Relaxed structures: P63/mmc Mg(10-11) on P4/nmm LaCuOS(101)

6 cells of Mg(10-11) on 3 of LaCuOS(101), with [1-210] along [10-1]; the film is strained by +0.8% and −0.8% in the plane and +0.1% along its normal. The learned potential PET-MAD placed the film on the substrate, for up to three pairs of terminations. DFT then relaxed up to 6 Å on each side of the interface, with the rest of the substrate held and the rest of the film rigid, and the same atoms of each slab alone.

The interface (Cu36La36Mg60O36S36), relaxed in r2SCAN+rVV10:
204
Lattice="0 9.3466 0 -11.8935 0 0 0 0 46.08" pbc="T T F"
S -11.888 1.304 6.947
S -7.924 1.304 6.947
S -3.959 1.304 6.947
O -7.931 4.824 7.301
O -3.966 4.824 7.301
O -0.002 4.824 7.301
Cu -9.908 0.558 7.721
Cu -5.944 0.558 7.721
Cu -1.979 0.558 7.721
La -9.918 3.729 7.764
La -5.954 3.729 7.764
La -1.989 3.729 7.764
La -7.931 6.772 8.61
La -3.966 6.772 8.61
La -0.002 6.772 8.61
O -9.913 5.675 9.079
O -5.948 5.675 9.079
O -1.984 5.675 9.079
Cu -11.891 1.07 9.307
Cu -7.926 1.07 9.307
Cu -3.962 1.07 9.307
S -9.904 9.019 9.85
S -5.94 9.019 9.85
S -1.975 9.019 9.85
S -11.888 3.103 10.398
S -7.924 3.103 10.398
S -3.959 3.103 10.398
Cu -9.912 1.807 10.941
Cu -5.947 1.807 10.941
Cu -1.983 1.807 10.941
O -7.929 6.44 10.903
O -3.964 6.44 10.903
O 0 6.44 10.903
La -9.913 5.316 11.473
La -5.949 5.316 11.473
La -1.984 5.316 11.473
La -7.929 8.44 12.195
La -3.965 8.44 12.195
La 0 8.44 12.195
Cu -7.929 2.62 12.732
Cu -3.965 2.62 12.732
Cu 0 2.62 12.732
O -9.911 7.294 12.732
O -5.947 7.294 12.732
O -1.982 7.294 12.732
S -9.911 1.4 13.304
S -5.947 1.4 13.304
S -1.982 1.4 13.304
S -7.929 4.682 13.955
S -3.965 4.682 13.955
S 0 4.682 13.955
Cu -9.911 3.461 14.527
Cu -5.947 3.461 14.527
Cu -1.982 3.461 14.527
O -7.929 8.134 14.527
O -3.965 8.134 14.527
O 0 8.134 14.527
La -9.911 6.988 15.064
La -5.947 6.988 15.064
La -1.982 6.988 15.064
La -7.929 0.775 15.785
La -3.965 0.775 15.785
La 0 0.775 15.785
Cu -7.929 4.302 16.322
Cu -3.965 4.302 16.322
Cu 0 4.302 16.322
O -9.911 8.975 16.322
O -5.947 8.975 16.322
O -1.982 8.975 16.322
S -9.911 3.081 16.894
S -5.947 3.081 16.894
S -1.982 3.081 16.894
S -7.929 6.363 17.546
S -3.965 6.363 17.546
S 0 6.363 17.546
O -7.929 0.469 18.117
O -3.965 0.469 18.117
O 0 0.469 18.117
Cu -9.911 5.143 18.117
Cu -5.947 5.143 18.117
Cu -1.982 5.143 18.117
La -9.911 8.669 18.654
La -5.947 8.669 18.654
La -1.982 8.669 18.654
La -7.929 2.457 19.375
La -3.965 2.457 19.375
La 0 2.457 19.375
O -9.911 1.31 19.912
O -5.947 1.31 19.912
O -1.982 1.31 19.912
Cu -7.929 5.983 19.912
Cu -3.965 5.983 19.912
Cu 0 5.983 19.912
S -9.911 4.763 20.484
S -5.947 4.763 20.484
S -1.982 4.763 20.484
S -7.929 8.045 21.136
S -3.965 8.045 21.136
S 0 8.045 21.136
O -7.929 2.151 21.708
O -3.965 2.151 21.708
O 0 2.151 21.708
Cu -9.911 6.824 21.708
Cu -5.947 6.824 21.708
Cu -1.982 6.824 21.708
La -9.911 1.004 22.245
La -5.947 1.004 22.245
La -1.982 1.004 22.245
La -11.89 4.127 22.96
La -7.937 4.129 23.002
La -3.964 4.129 22.958
O -5.957 3.001 23.528
O -1.977 2.995 23.515
Cu -3.996 7.647 23.484
Cu -11.878 7.684 23.494
Cu -7.937 7.676 23.535
O -9.908 2.991 23.557
S -1.99 6.397 24.039
S -9.914 6.406 24.057
S -5.955 6.377 24.071
S -3.964 0.381 24.637
S -7.915 0.413 24.718
S -0.004 0.384 24.723
Cu -5.958 8.501 25.122
Cu -2.005 8.519 25.131
Cu -9.894 8.548 25.182
O -3.949 3.839 25.326
O -0.02 3.866 25.344
O -7.931 3.872 25.433
La -9.933 2.727 25.905
La -5.932 2.664 25.85
La -1.985 2.67 25.852
La -0.051 5.902 26.428
La -3.932 5.826 26.512
La -7.908 5.801 26.694
Cu -3.864 0.216 27.038
Cu -0.086 0.331 27.184
O -10.024 4.815 27.222
Cu -7.891 0.442 27.311
O -5.805 4.627 27.277
O -2.015 4.638 27.262
S -1.952 8.039 27.426
S -9.788 8.1 27.442
S -5.926 8.102 27.418
Mg -5.447 0.829 29.046
Mg -5.499 3.967 29.135
Mg -10.544 4.861 29.149
Mg -2.297 0.769 29.191
Mg -11.379 1.901 29.249
Mg -1.938 4.014 29.183
Mg -8.199 2.224 29.398
Mg -11.351 8.177 29.399
Mg -5.426 7.05 29.594
Mg -8.264 8.385 29.617
Mg -2.251 6.999 29.724
Mg -7.919 5.357 30.216
Mg -3.922 2.303 31.522
Mg -3.913 5.324 31.57
Mg -9.934 0.599 31.671
Mg -9.919 3.623 31.731
Mg -9.955 6.85 31.749
Mg -3.951 8.614 31.674
Mg -0.73 5.355 31.84
Mg -6.74 0.674 31.923
Mg -0.891 2.274 31.937
Mg -0.852 8.552 32.01
Mg -6.613 3.68 32.096
Mg -6.689 6.98 32.232
Mg -2.631 0.683 34.056
Mg -8.578 2.241 34.056
Mg -2.631 3.799 34.056
Mg -8.578 5.357 34.056
Mg -2.631 6.915 34.056
Mg -8.578 8.472 34.056
Mg -11.341 0.683 34.459
Mg -5.394 2.241 34.459
Mg -11.341 3.799 34.459
Mg -5.394 5.357 34.459
Mg -11.341 6.915 34.459
Mg -5.394 8.472 34.459
Mg -7.249 0.684 36.469
Mg -1.303 2.242 36.469
Mg -7.249 3.8 36.469
Mg -1.303 5.357 36.469
Mg -7.249 6.915 36.469
Mg -1.303 8.473 36.469
Mg -4.074 0.687 36.882
Mg -10.021 2.244 36.882
Mg -4.074 3.802 36.882
Mg -10.021 5.36 36.882
Mg -4.074 6.918 36.882
Mg -10.021 8.476 36.882
Mg -11.877 0.686 38.93
Mg -5.931 2.243 38.93
Mg -11.877 3.801 38.93
Mg -5.931 5.359 38.93
Mg -11.877 6.917 38.93
Mg -5.931 8.474 38.93
Mg -8.667 0.688 39.262
Mg -2.72 2.246 39.262
Mg -8.667 3.804 39.262
Mg -2.72 5.361 39.262
Mg -8.667 6.919 39.262
Mg -2.72 8.477 39.262

The strained slab of P63/mmc Mg(10-11) alone (Mg60), relaxed in r2SCAN+rVV10:
60
Lattice="0 9.3466 0 -11.8935 0 0 0 0 23.04" pbc="T T F"
Mg -5.308 0.671 6.515
Mg -11.255 2.229 6.515
Mg -5.308 3.787 6.515
Mg -11.255 5.344 6.515
Mg -5.308 6.902 6.515
Mg -11.255 8.46 6.515
Mg -2.099 0.673 6.849
Mg -8.046 2.23 6.849
Mg -2.099 3.788 6.849
Mg -8.046 5.346 6.849
Mg -2.099 6.904 6.849
Mg -8.046 8.461 6.849
Mg -9.904 0.671 8.897
Mg -3.958 2.228 8.897
Mg -9.904 3.786 8.897
Mg -3.958 5.344 8.897
Mg -9.904 6.902 8.897
Mg -3.958 8.46 8.897
Mg -6.727 0.67 9.308
Mg -0.78 2.228 9.308
Mg -6.727 3.785 9.308
Mg -0.78 5.343 9.308
Mg -6.727 6.901 9.308
Mg -0.78 8.459 9.308
Mg -2.64 0.668 11.319
Mg -8.587 2.226 11.319
Mg -2.64 3.784 11.319
Mg -8.587 5.341 11.319
Mg -2.64 6.899 11.319
Mg -8.587 8.457 11.319
Mg -11.349 0.668 11.722
Mg -5.402 2.226 11.722
Mg -11.349 3.784 11.722
Mg -5.402 5.341 11.722
Mg -11.349 6.899 11.722
Mg -5.402 8.457 11.722
Mg -7.258 0.669 13.732
Mg -1.311 2.227 13.732
Mg -7.258 3.784 13.732
Mg -1.311 5.342 13.732
Mg -7.258 6.9 13.732
Mg -1.311 8.458 13.732
Mg -4.083 0.671 14.145
Mg -10.03 2.229 14.145
Mg -4.083 3.787 14.145
Mg -10.03 5.345 14.145
Mg -4.083 6.902 14.145
Mg -10.03 8.46 14.145
Mg -11.886 0.67 16.192
Mg -5.939 2.228 16.192
Mg -11.886 3.786 16.192
Mg -5.939 5.343 16.192
Mg -11.886 6.901 16.192
Mg -5.939 8.459 16.192
Mg -8.676 0.672 16.525
Mg -2.729 2.23 16.525
Mg -8.676 3.788 16.525
Mg -2.729 5.346 16.525
Mg -8.676 6.904 16.525
Mg -2.729 8.461 16.525
